Relaxed structures: AlP

In AlP at 2 GPa, every Al atom was replaced by B, Ga or In. Each began in the structure of AlP, and the atoms and the lattice relaxed at 2 GPa within its symmetry.

AlP (P63/mmc), at 2 GPa, relaxed in mBEEF (VASP):
{"group": "P6_3/mmc", "cell": {"a": 3.563, "c": 5.623}, "sites": [["Al", "2a", 0, 0, 0], ["P", "2c", "1/3", "2/3", 0.25]]}

AlP (P63/mmc), at 2 GPa, relaxed in optB88-vdW (CP2K):
{"group": "P6_3/mmc", "cell": {"a": 3.591, "c": 5.754}, "sites": [["Al", "2a", 0, 0, 0], ["P", "2c", "1/3", "2/3", 0.25]]}

BP (P63/mmc), at 2 GPa, relaxed in r2SCAN (our DFT code):
{"group": "P6_3/mmc", "cell": {"a": 3.05, "c": 5.061}, "sites": [["B", "2a", 0, 0, 0], ["P", "2c", "1/3", "2/3", 0.25]]}

BP (P63/mmc), at 2 GPa, relaxed in PBEsol (VASP):
{"group": "P6_3/mmc", "cell": {"a": 3.022, "c": 5.052}, "sites": [["B", "2a", 0, 0, 0], ["P", "2c", "1/3", "2/3", 0.25]]}

BP (P63/mmc), at 2 GPa, relaxed in mBEEF (VASP):
{"group": "P6_3/mmc", "cell": {"a": 3.052, "c": 4.884}, "sites": [["B", "2a", 0, 0, 0], ["P", "2c", "1/3", "2/3", 0.25]]}

BP (P63/mmc), at 2 GPa, relaxed in r2SCAN+rVV10 (VASP):
{"group": "P6_3/mmc", "cell": {"a": 3.043, "c": 5.054}, "sites": [["B", "2a", 0, 0, 0], ["P", "2c", "1/3", "2/3", 0.25]]}

BP (P63/mmc), at 2 GPa, relaxed in HSE06 (our DFT code):
{"group": "P6_3/mmc", "cell": {"a": 3.041, "c": 4.999}, "sites": [["B", "2a", 0, 0, 0], ["P", "2c", "1/3", "2/3", 0.25]]}

BP (P63/mmc), at 2 GPa, relaxed in HSE12s (our DFT code):
{"group": "P6_3/mmc", "cell": {"a": 3.041, "c": 4.984}, "sites": [["B", "2a", 0, 0, 0], ["P", "2c", "1/3", "2/3", 0.25]]}

BP (P63/mmc), at 2 GPa, relaxed in optB88-vdW (CP2K):
{"group": "P6_3/mmc", "cell": {"a": 3.076, "c": 5.125}, "sites": [["B", "2a", 0, 0, 0], ["P", "2c", "1/3", "2/3", 0.25]]}

GaP (P63/mmc), at 2 GPa, relaxed in r2SCAN (our DFT code):
{"group": "P6_3/mmc", "cell": {"a": 3.575, "c": 5.992}, "sites": [["Ga", "2a", 0, 0, 0], ["P", "2c", "1/3", "2/3", 0.25]]}

GaP (P63/mmc), at 2 GPa, relaxed in PBEsol (VASP):
{"group": "P6_3/mmc", "cell": {"a": 3.538, "c": 6.028}, "sites": [["Ga", "2a", 0, 0, 0], ["P", "2c", "1/3", "2/3", 0.25]]}

GaP (P63/mmc), at 2 GPa, relaxed in mBEEF (VASP):
{"group": "P6_3/mmc", "cell": {"a": 3.549, "c": 6.003}, "sites": [["Ga", "2a", 0, 0, 0], ["P", "2c", "1/3", "2/3", 0.25]]}

GaP (P63/mmc), at 2 GPa, relaxed in r2SCAN+rVV10 (VASP):
{"group": "P6_3/mmc", "cell": {"a": 3.56, "c": 5.984}, "sites": [["Ga", "2a", 0, 0, 0], ["P", "2c", "1/3", "2/3", 0.25]]}

GaP (P63/mmc), at 2 GPa, relaxed in HSE06 (our DFT code):
{"group": "P6_3/mmc", "cell": {"a": 3.572, "c": 5.984}, "sites": [["Ga", "2a", 0, 0, 0], ["P", "2c", "1/3", "2/3", 0.25]]}

GaP (P63/mmc), at 2 GPa, relaxed in HSE12s (our DFT code):
{"group": "P6_3/mmc", "cell": {"a": 3.572, "c": 5.968}, "sites": [["Ga", "2a", 0, 0, 0], ["P", "2c", "1/3", "2/3", 0.25]]}

GaP (P63/mmc), at 2 GPa, relaxed in optB88-vdW (CP2K):
{"group": "P6_3/mmc", "cell": {"a": 3.616, "c": 6.159}, "sites": [["Ga", "2a", 0, 0, 0], ["P", "2c", "1/3", "2/3", 0.25]]}

InP (P63/mmc), at 2 GPa, relaxed in r2SCAN (our DFT code):
{"group": "P6_3/mmc", "cell": {"a": 3.824, "c": 6.504}, "sites": [["In", "2a", 0, 0, 0], ["P", "2c", "1/3", "2/3", 0.25]]}

InP (P63/mmc), at 2 GPa, relaxed in PBEsol (VASP):
{"group": "P6_3/mmc", "cell": {"a": 3.785, "c": 6.511}, "sites": [["In", "2a", 0, 0, 0], ["P", "2c", "1/3", "2/3", 0.25]]}

InP (P63/mmc), at 2 GPa, relaxed in mBEEF (VASP):
{"group": "P6_3/mmc", "cell": {"a": 3.83, "c": 6.448}, "sites": [["In", "2a", 0, 0, 0], ["P", "2c", "1/3", "2/3", 0.25]]}

InP (P63/mmc), at 2 GPa, relaxed in r2SCAN+rVV10 (VASP):
{"group": "P6_3/mmc", "cell": {"a": 3.811, "c": 6.492}, "sites": [["In", "2a", 0, 0, 0], ["P", "2c", "1/3", "2/3", 0.25]]}

InP (P63/mmc), at 2 GPa, relaxed in HSE06 (our DFT code):
{"group": "P6_3/mmc", "cell": {"a": 3.817, "c": 6.475}, "sites": [["In", "2a", 0, 0, 0], ["P", "2c", "1/3", "2/3", 0.25]]}

InP (P63/mmc), at 2 GPa, relaxed in HSE12s (our DFT code):
{"group": "P6_3/mmc", "cell": {"a": 3.815, "c": 6.462}, "sites": [["In", "2a", 0, 0, 0], ["P", "2c", "1/3", "2/3", 0.25]]}

InP (P63/mmc), at 2 GPa, relaxed in optB88-vdW (CP2K):
{"group": "P6_3/mmc", "cell": {"a": 3.867, "c": 6.643}, "sites": [["In", "2a", 0, 0, 0], ["P", "2c", "1/3", "2/3", 0.25]]}
